Relaxed structures from a DFT study of a Si dangling bond (backed by two Si and one O) near the interface of HfO2/SiO2 on Si(001)

They can include metastable forms and reference structures, such as a clean host or a free molecule. Learned potentials proposed many of the starting structures, and made any amorphous part.

A reaction's end (H5Hf33O130Si122, charge +1), relaxed in HSE06:
290
Lattice="10.8885 0 0 0 10.8885 0 1.0762 -0.3654 37.9438" pbc="T T T"
O 2.871 2.712 0.176
O 8.335 8.102 0.234
Si 4.046 3.838 0.29
Si 9.477 9.255 0.267
Si 1.607 1.718 0.422
Si 2.019 7.044 0.37
Si 4.119 9.384 0.428
Si 7.213 6.963 0.501
Si 7.522 1.789 0.575
Si 9.19 3.564 0.623
Si 0.258 8.136 1.544
Si 2.84 0.044 1.624
Si 8.498 0.008 1.713
Si 5.687 2.771 1.661
Si 3.042 5.453 1.713
Si 5.647 8.186 1.748
Si 8.318 5.375 1.805
Si 0.115 2.75 1.857
Si 4.285 1.368 2.981
Si 9.8 6.784 2.997
Si 1.543 9.519 3
Si 7.049 9.563 3.046
Si 1.577 4.148 3.063
Si 4.355 6.79 3.125
Si 9.796 1.28 3.192
Si 6.939 4.093 3.163
Si 5.645 0.016 4.381
Si 2.941 2.731 4.373
Si 8.364 2.693 4.435
Si 0.232 5.476 4.434
Si 2.927 8.177 4.381
Si 8.418 8.157 4.365
Si 5.657 5.458 4.534
Si 0.269 10.824 4.492
Si 1.619 1.362 5.781
Si 6.996 1.351 5.777
Si 4.264 4.071 5.799
Si 9.752 4.077 5.766
Si 1.585 6.831 5.775
Si 7.072 6.827 5.799
Si 4.301 9.53 5.756
Si 9.747 9.487 5.793
Si 2.965 0.006 7.147
Si 8.375 -0.013 7.111
Si 0.227 2.714 7.127
Si 5.652 2.719 7.128
Si 8.413 5.438 7.147
Si 2.927 5.464 7.131
Si 5.677 8.182 7.133
Si 0.219 8.143 7.151
Si 4.33 1.366 8.509
Si 9.727 1.35 8.476
Si 1.576 4.105 8.481
Si 7.022 4.073 8.479
Si 4.31 6.803 8.491
Si 9.757 6.796 8.526
Si 1.583 9.513 8.48
Si 7.042 9.537 8.501
Si 11.063 -0.053 9.812
Si 8.355 2.701 9.849
Si 2.972 2.773 9.818
Si 5.687 5.443 9.842
Si 2.962 8.179 9.85
Si 5.706 0.017 9.86
Si 11.112 5.432 9.871
Si 8.383 8.162 9.87
Si 1.587 1.342 11.034
Si 4.367 4.083 11.234
Si 9.697 4.085 11.188
Si 1.593 6.812 11.203
Si 7.015 6.806 11.23
Si 4.37 9.529 11.192
Si 7.036 1.348 11.284
Si 9.718 9.511 11.268
Si 2.982 0.079 12.394
Si 11.043 2.588 12.373
Si 3.046 5.537 12.537
Si 8.357 5.448 12.599
Si 5.692 8.177 12.626
Si 11.135 8.162 12.594
Si 8.332 -0.058 12.684
Si 5.695 2.724 12.661
Si 1.677 3.92 13.498
Si 1.682 9.613 13.745
Si 4.269 1.325 13.93
Si 9.782 1.299 13.92
H 0.586 4.949 13.944
Si 7.012 4.127 14.046
Si 9.651 6.913 13.965
Si 4.269 6.925 14.05
Si 6.965 9.513 14.153
Si 2.614 2.512 15.095
Si 0.555 0.174 15.16
Si 8.707 2.928 15.18
Si 3.279 8.776 15.222
Si 5.069 10.42 15.245
Si 10.722 5.353 15.305
Si 5.843 5.772 15.333
Si 8.167 7.919 15.496
O 1.534 1.409 15.59
O 9.886 4.017 15.647
O 7.042 6.782 15.787
H 1.036 5.602 16.108
O 2.965 3.392 16.398
O 8.178 2.17 16.517
H 5.363 -0.046 16.643
O 11.21 10.243 16.556
O 5.085 5.416 16.723
O 2.49 8.645 16.68
O 8.886 8.144 16.957
Si 1.293 9.364 17.537
O 6.444 3.545 17.828
O 10.046 5.928 17.839
Si 7.83 2.727 18.003
Si 2.55 3.399 17.97
O 1.034 4.005 18.102
Si 5.295 4.644 18.123
Si 9.781 7.519 18.175
O 11.225 8.239 18.192
O 2.635 1.901 18.531
O 9.18 3.528 18.457
O 3.807 4.205 18.623
Si 10.46 4.534 18.638
O 1.969 10.266 18.686
O 7.421 1.536 18.978
O 5.946 5.547 19.288
Si 2.056 0.77 19.523
O 9.03 7.698 19.611
O 11.44 1.269 19.881
O 6.647 10.091 19.966
O 10.635 4.853 20.185
Si 7.513 0.558 20.255
O 9.112 0.282 20.407
Si 6.368 5.199 20.82
O 2.931 0.619 20.857
Si 10.368 1.047 21.046
O 7.806 4.542 21.095
Si 9.198 7.991 21.213
Hf 5.98 8.822 21.311
O 5.258 4.179 21.44
O 6.364 6.68 21.492
O 7.069 1.212 21.648
O 10.365 8.956 21.563
O 3.235 5.781 21.667
Hf 9.694 4.486 21.841
O 4.133 8.249 21.846
O 10.026 2.444 21.864
O 7.853 8.576 22.014
O 9.309 6.594 22.077
O 1.544 7.723 22.146
O 2.841 3.17 22.175
Si 3.87 4.395 22.204
O 10.995 0.291 22.332
Si 3.007 7.214 22.365
O 5.392 10.286 22.583
Hf 3.133 1.059 22.785
O 11.267 4.82 23.142
Hf 0.683 9.252 23.118
Hf 7.565 6.665 23.329
O 2.574 9.982 23.27
Hf 6.569 0.867 23.541
O 4.883 1.963 23.581
O 1.568 1.835 23.708
O 6.46 5.04 23.823
O 3.824 4.631 23.853
O 8.845 4.885 23.932
Hf 10.423 1.56 23.957
O 8.396 2.01 23.996
O 3.342 7.245 24.036
O 5.868 7.642 24.029
Hf 4.424 9.225 24.137
Hf 1.83 3.847 24.181
Hf 10.413 6.055 24.729
O 11.448 7.85 24.652
O 10.63 10.632 24.735
O 8.715 7.46 24.783
O 6.207 10.176 24.901
Hf 7.485 3.631 25.017
Hf 5.031 5.946 24.992
O 3.699 0.348 25.058
O 10.996 3.082 25.259
O 1.364 5.506 25.448
O 6.569 1.7 25.53
Hf 4.529 2.209 25.717
O 2.703 3.021 25.889
O 5.571 4.03 25.923
Hf 2.143 7.335 26.012
O 3.698 8.793 26.029
O 6.687 6.287 26.326
O 3.741 6.048 26.505
O 8.599 9.785 26.522
O 9.779 6.014 26.603
Hf 6.815 -0.232 26.767
Hf 8.292 7.599 26.788
Hf 10.517 10.445 26.794
O 1.449 0.789 26.858
O 7.974 3.772 26.909
O 1.27 9.136 26.872
Hf 3.008 10.487 26.919
O 9.921 1.474 27.045
Hf 0.927 2.726 27.168
O 4.684 0.907 27.344
O 6.502 8.834 27.567
Hf 6.502 4.936 27.9
O 9.966 7.947 28.022
O 1.929 6.914 28.064
O 7.252 1.156 28.185
O 10.376 3.93 28.203
O 2.236 3.798 28.32
Hf 8.863 2.514 28.384
O 4.904 3.688 28.461
Hf 3.367 5.485 28.493
O 8.017 6.191 28.545
Hf 9.95 5.874 28.75
O 5.208 6.41 28.845
O 2.763 9.731 28.874
O 10.615 10.342 28.87
Hf 0.824 8.525 28.978
Hf 5.589 1.896 29.209
O 0.916 1.883 29.36
O 7.291 3.484 29.413
Hf 5.765 8.346 29.399
O 5.396 10.495 29.646
O 3.725 1.521 29.901
O 11.058 6.95 30.113
Hf 2.351 2.985 30.206
O 9.26 1.882 30.269
O 2.89 5.118 30.376
O 7.373 8.226 30.386
Hf 3.602 10.379 30.526
Hf 10.887 0.498 30.585
O 9.541 4.655 30.768
O 4.411 8.497 30.901
O 0.901 9.371 30.884
O 5.854 2.5 31.248
Hf 7.925 3.253 31.404
O 1.939 0.86 31.608
O 1.066 3.698 31.67
Si 10.586 4.505 31.979
Si 7.715 8.421 31.95
O 3.515 3.402 32.062
O 7.074 4.93 32.103
Hf 11.162 7.874 32.143
O 9.175 7.86 32.203
O 9.881 0.108 32.279
O 2.404 7.224 32.263
O 7.467 9.965 32.331
Si 4.828 2.605 32.516
Hf 2.521 5.2 32.462
O 7.822 1.721 32.642
O 11.246 5.824 32.618
O 3.208 9.851 32.701
O 6.513 7.6 32.77
Si 8.415 0.26 32.932
O 4.244 1.129 32.883
Si 2.736 0.483 32.996
O 4.737 5.966 32.958
Hf 4.061 7.967 32.966
O 9.789 3.6 33.098
Si 6.384 5.952 33.108
O 5.428 3.306 33.859
O 11.189 8.711 33.942
O 1.921 0.787 34.319
O 2.443 5.219 34.424
O 7.192 5.849 34.524
O 8.273 0.075 34.555
Si 9.996 3.44 34.753
O 3.423 7.634 34.825
O 11.518 2.885 35.111
O 8.807 2.506 35.279
O 9.634 4.907 35.313
O 9.267 7.458 35.269
O 3.492 2.522 35.356
Si 5.116 2.783 35.383
Si 2.453 6.469 35.442
Si 10.76 8.134 35.373
O 6.212 1.569 35.528
Si 1.961 1.948 35.459
Si 8.488 6.058 35.489
Si 7.823 1.245 35.568
O 11.838 6.992 35.748
O 5.44 3.781 36.636
O 10.806 9.212 36.621
O 1.877 1.25 36.921
O 2.883 5.9 36.907
O 7.866 5.997 36.99
O 8.156 0.789 37.074
H 10.748 3.625 37.239
H 5.845 9.592 37.166
O 4.109 7.889 37.909

A reaction's end (H5Hf33O130Si122, charge +1), relaxed in HSE06:
290
Lattice="10.8885 0 0 0 10.8885 0 1.0762 -0.3654 37.9438" pbc="T T T"
O 2.858 2.72 0.18
O 8.322 8.11 0.235
Si 4.036 3.842 0.291
Si 9.467 9.259 0.265
Si 1.596 1.723 0.423
Si 2.009 7.047 0.369
Si 4.107 9.388 0.428
Si 7.203 6.967 0.5
Si 7.512 1.792 0.574
Si 9.178 3.569 0.623
Si 0.246 8.139 1.542
Si 2.828 0.048 1.624
Si 8.487 0.011 1.712
Si 5.676 2.773 1.659
Si 3.029 5.457 1.714
Si 5.634 8.189 1.747
Si 8.306 5.379 1.805
Si 0.102 2.755 1.859
Si 4.273 1.373 2.98
Si 9.788 6.789 2.996
Si 1.529 9.523 2.998
Si 7.036 9.568 3.045
Si 1.562 4.155 3.066
Si 4.341 6.796 3.125
Si 9.782 1.285 3.192
Si 6.924 4.097 3.161
Si 5.63 0.02 4.38
Si 2.928 2.735 4.371
Si 8.347 2.697 4.433
Si 0.215 5.484 4.438
Si 2.912 8.183 4.38
Si 8.405 8.16 4.363
Si 5.641 5.46 4.532
Si 0.255 10.827 4.49
Si 1.604 1.367 5.778
Si 6.979 1.356 5.779
Si 4.248 4.075 5.799
Si 9.73 4.083 5.763
Si 1.57 6.842 5.779
Si 7.057 6.83 5.795
Si 4.284 9.536 5.755
Si 9.733 9.491 5.791
Si 2.949 0.014 7.147
Si 8.359 -0.011 7.107
Si 0.208 2.721 7.118
Si 5.633 2.724 7.132
Si 8.389 5.439 7.15
Si 2.91 5.467 7.13
Si 5.661 8.184 7.125
Si 0.205 8.155 7.157
Si 4.307 1.374 8.514
Si 9.712 1.356 8.465
Si 1.552 4.109 8.475
Si 6.996 4.076 8.489
Si 4.298 6.805 8.485
Si 9.741 6.796 8.521
Si 1.569 9.529 8.49
Si 7.022 9.538 8.494
Si 11.052 -0.02 9.82
Si 8.339 2.695 9.842
Si 2.942 2.784 9.818
Si 2.953 8.18 9.843
Si 5.686 0.017 9.853
Si 5.651 5.44 9.856
Si 11.092 5.435 9.872
Si 8.367 8.162 9.858
Si 1.562 1.379 11.067
Si 9.681 4.073 11.184
Si 1.582 6.815 11.194
Si 6.995 6.813 11.221
Si 4.354 9.529 11.188
Si 9.701 9.524 11.24
Si 7.014 1.347 11.273
Si 4.301 4.104 11.251
Si 2.964 0.079 12.388
Si 11.033 2.635 12.433
Si 11.131 8.185 12.55
Si 5.649 2.722 12.626
Si 8.327 5.423 12.582
Si 2.977 5.544 12.588
Si 5.681 8.177 12.623
Si 8.316 -0.069 12.664
Si 1.594 4.011 13.685
Si 1.669 9.614 13.743
Si 4.273 1.302 13.913
Si 9.759 1.277 13.91
Si 9.692 6.907 13.918
Si 6.952 4.105 14.02
Si 4.256 6.938 14.049
Si 6.991 9.479 14.147
Si 10.719 5.028 14.725
Si 2.632 2.481 15.087
Si 8.607 2.86 15.145
Si 0.541 0.173 15.162
Si 3.286 8.798 15.215
Si 5.099 10.412 15.232
Si 5.828 5.768 15.322
O 9.752 4.029 15.528
Si 8.201 7.865 15.495
O 1.532 1.398 15.588
O 7.062 6.743 15.758
H 2.024 5.83 16.11
O 3.054 3.313 16.403
O 8.135 2.13 16.512
H 1.719 6.357 16.545
H 5.38 -0.042 16.629
O 11.198 10.253 16.563
O 5.083 5.433 16.723
O 2.512 8.705 16.682
O 8.912 8.105 16.948
Si 1.297 9.389 17.542
O 6.453 3.56 17.815
O 10.112 5.926 17.869
Si 7.831 2.729 17.995
Si 2.58 3.379 17.957
O 1.057 3.977 18.03
Si 5.301 4.653 18.12
Si 9.817 7.499 18.173
O 11.25 8.244 18.184
O 9.201 3.521 18.392
O 2.665 1.901 18.564
O 3.813 4.216 18.619
Si 10.495 4.51 18.602
O 1.962 10.28 18.703
O 7.424 1.562 18.998
O 5.954 5.552 19.286
Si 2.066 0.777 19.547
O 9.053 7.702 19.602
O 0.566 1.29 19.9
O 6.659 10.1 19.968
O 10.676 4.761 20.165
Si 7.525 0.567 20.261
O 9.125 0.289 20.401
Si 6.385 5.198 20.814
O 2.939 0.607 20.878
Si 10.376 1.049 21.056
O 7.826 4.543 21.078
Si 9.216 7.99 21.204
Hf 5.997 8.823 21.31
O 5.277 4.177 21.439
O 6.38 6.678 21.49
O 10.382 8.954 21.559
O 7.088 1.211 21.66
O 3.252 5.778 21.666
Hf 9.718 4.483 21.825
O 4.151 8.247 21.847
O 10.026 2.437 21.886
O 7.871 8.572 22.007
O 9.327 6.588 22.061
O 1.56 7.72 22.144
O 2.859 3.166 22.18
Si 3.888 4.391 22.204
O 11.002 0.287 22.338
Si 3.023 7.211 22.363
O 5.409 10.283 22.586
Hf 3.147 1.056 22.803
O 11.282 4.821 23.136
Hf 0.696 9.248 23.117
Hf 7.583 6.659 23.321
O 2.587 9.975 23.278
Hf 6.581 0.865 23.551
O 4.9 1.965 23.588
O 1.576 1.834 23.71
O 6.474 5.038 23.821
O 3.839 4.63 23.853
O 8.858 4.881 23.928
Hf 10.431 1.558 23.962
O 8.405 2.004 24.008
O 3.358 7.241 24.035
O 5.885 7.638 24.026
Hf 4.439 9.218 24.135
Hf 1.843 3.847 24.178
O 11.461 7.845 24.649
Hf 10.425 6.049 24.728
O 10.641 10.628 24.737
O 8.729 7.456 24.777
O 6.215 10.173 24.906
Hf 7.499 3.631 25.017
Hf 5.046 5.945 24.989
O 3.708 0.353 25.056
O 11.006 3.086 25.258
O 1.378 5.504 25.447
O 6.579 1.697 25.541
Hf 4.542 2.212 25.723
O 2.714 3.021 25.888
O 5.585 4.031 25.923
Hf 2.154 7.334 26.009
O 3.708 8.793 26.026
O 6.698 6.287 26.325
O 3.754 6.048 26.503
O 8.608 9.782 26.522
O 9.789 6.012 26.601
Hf 6.824 -0.233 26.771
Hf 8.303 7.597 26.784
Hf 10.526 10.444 26.792
O 1.457 0.79 26.857
O 7.986 3.772 26.91
O 1.28 9.135 26.87
Hf 3.016 10.487 26.915
O 9.93 1.473 27.042
Hf 0.936 2.726 27.165
O 4.692 0.905 27.347
O 6.511 8.831 27.569
Hf 6.511 4.934 27.898
O 9.976 7.947 28.019
O 1.939 6.913 28.062
O 7.262 1.153 28.191
O 10.386 3.929 28.203
O 2.245 3.796 28.319
Hf 8.872 2.513 28.384
O 4.913 3.684 28.456
Hf 3.376 5.483 28.49
O 8.027 6.19 28.543
Hf 9.959 5.873 28.747
O 5.217 6.407 28.845
O 2.772 9.731 28.871
O 10.623 10.341 28.87
Hf 0.833 8.525 28.976
Hf 5.597 1.894 29.209
O 0.923 1.882 29.36
O 7.299 3.483 29.412
Hf 5.771 8.344 29.398
O 5.403 10.494 29.648
O 3.731 1.521 29.903
O 11.066 6.951 30.112
Hf 2.357 2.984 30.206
O 9.268 1.883 30.269
O 2.897 5.118 30.374
O 7.378 8.224 30.385
Hf 3.607 10.378 30.524
Hf 10.894 0.498 30.584
O 9.546 4.657 30.766
O 4.416 8.496 30.901
O 0.91 9.371 30.882
O 5.859 2.502 31.249
Hf 7.931 3.253 31.403
O 1.944 0.861 31.608
O 1.07 3.7 31.668
Si 7.719 8.42 31.949
Si 10.59 4.507 31.978
O 3.518 3.402 32.062
O 7.078 4.93 32.101
Hf 11.167 7.875 32.14
O 9.179 7.859 32.203
O 9.885 0.106 32.279
O 2.408 7.226 32.263
O 7.471 9.964 32.329
Si 4.832 2.606 32.516
Hf 2.526 5.201 32.459
O 7.827 1.721 32.64
O 11.25 5.826 32.617
O 3.214 9.852 32.701
O 6.517 7.6 32.769
Si 8.419 0.259 32.93
O 4.248 1.131 32.887
Si 2.741 0.484 32.996
O 4.739 5.966 32.956
Hf 4.065 7.968 32.965
O 9.792 3.602 33.097
Si 6.387 5.952 33.106
O 5.429 3.309 33.86
O 11.191 8.713 33.941
O 1.923 0.787 34.319
O 2.444 5.22 34.422
O 7.192 5.848 34.523
O 8.274 0.076 34.554
Si 9.996 3.441 34.751
O 3.426 7.634 34.824
O 11.517 2.885 35.111
O 8.807 2.508 35.278
O 9.634 4.908 35.313
O 9.267 7.458 35.267
O 3.491 2.522 35.357
Si 5.114 2.785 35.383
Si 2.454 6.469 35.439
Si 10.76 8.135 35.371
O 6.211 1.572 35.528
Si 1.96 1.948 35.458
Si 8.487 6.059 35.488
Si 7.822 1.247 35.565
O 11.839 6.994 35.747
O 5.435 3.782 36.638
O 10.801 9.213 36.62
O 1.871 1.251 36.921
O 2.881 5.9 36.906
O 7.862 5.998 36.988
O 8.153 0.791 37.072
H 10.739 3.629 37.24
H 5.832 9.598 37.166
O 4.096 7.894 37.91
